Relaxed crystal structures

La3Y3Al2 (P-6m2), relaxed in r2SCAN:
{"group": "P-6m2", "cell": {"a": 7.052, "c": 5.422}, "sites": [["La", "3j", 0.8179, 0.1821, 0], ["Y", "3k", 0.1768, 0.8232, 0.5], ["Al", "1c", "1/3", "2/3", 0], ["Al", "1f", "2/3", "1/3", 0.5]]}

La2ThAl (Cmcm), relaxed in r2SCAN:
{"group": "Cmcm", "cell": {"a": 7.134, "b": 12.448, "c": 5.417}, "sites": [["La", "8g", 0.2366, 0.5913, 0.25], ["Th", "4c", 0, 0.8138, 0.25], ["Al", "4c", 0, 0.3291, 0.25]]}

La2LuAl (Cmcm), relaxed in r2SCAN:
{"group": "Cmcm", "cell": {"a": 6.997, "b": 12.326, "c": 5.349}, "sites": [["La", "8g", 0.2241, 0.582, 0.25], ["Lu", "4c", 0, 0.8228, 0.25], ["Al", "4c", 0, 0.3187, 0.25]]}

La2YAl (Cmcm), relaxed in r2SCAN:
{"group": "Cmcm", "cell": {"a": 6.952, "b": 12.665, "c": 5.392}, "sites": [["La", "8g", 0.2201, 0.5758, 0.25], ["Y", "4c", 0, 0.8173, 0.25], ["Al", "4c", 0, 0.3233, 0.25]]}

CaLa5Al2 (Amm2), relaxed in r2SCAN:
{"group": "Amm2", "cell": {"a": 5.461, "b": 7.267, "c": 12.52}, "sites": [["Ca", "2a", 0, 0, 0.82], ["La", "4d", 0, 0.2246, 0.5781], ["Al", "2a", 0, 0, 0.3216], ["La", "2b", 0.5, 0, 0.1683], ["La", "4e", 0.5, 0.2154, 0.408], ["Al", "2b", 0.5, 0, 0.6595]]}

La5MgAl2 (Amm2), relaxed in PBEsol:
{"group": "Amm2", "cell": {"a": 5.377, "b": 7.215, "c": 11.673}, "sites": [["Mg", "2a", 0, 0, 0.82], ["La", "4d", 0, 0.2324, 0.5769], ["Al", "2a", 0, 0, 0.3131], ["La", "2b", 0.5, 0, 0.1565], ["La", "4e", 0.5, 0.238, 0.3805], ["Al", "2b", 0.5, 0, 0.6405]]}

La2RuAl (Fm-3m), relaxed in PBEsol:
{"group": "Fm-3m", "cell": {"a": 7.246}, "sites": [["La", "8c", 0.25, 0.25, 0.25], ["Al", "4a", 0, 0, 0], ["Ru", "4b", 0.5, 0.5, 0.5]]}

LaAl2 (Fd-3m), relaxed in PBEsol:
{"group": "Fd-3m", "origin": 2, "cell": {"a": 8.061}, "sites": [["La", "8a", 0.125, 0.125, 0.125], ["Al", "16d", 0.5, 0.5, 0.5]]}

La5ScAl2 (Amm2), relaxed in PBEsol:
{"group": "Amm2", "cell": {"a": 5.289, "b": 6.942, "c": 12.11}, "sites": [["Sc", "2a", 0, 0, 0.818], ["La", "4d", 0, 0.2323, 0.586], ["Al", "2a", 0, 0, 0.3294], ["La", "2b", 0.5, 0, 0.179], ["La", "4e", 0.5, 0.2297, 0.4109], ["Al", "2b", 0.5, 0, 0.6774]]}

La5ThAl2 (Amm2), relaxed in r2SCAN:
{"group": "Amm2", "cell": {"a": 5.423, "b": 7.212, "c": 12.486}, "sites": [["Th", "2a", 0, 0, 0.814], ["La", "4d", 0, 0.2317, 0.5899], ["Al", "2a", 0, 0, 0.3321], ["La", "2b", 0.5, 0, 0.1839], ["La", "4e", 0.5, 0.2362, 0.4031], ["Al", "2b", 0.5, 0, 0.6681]]}
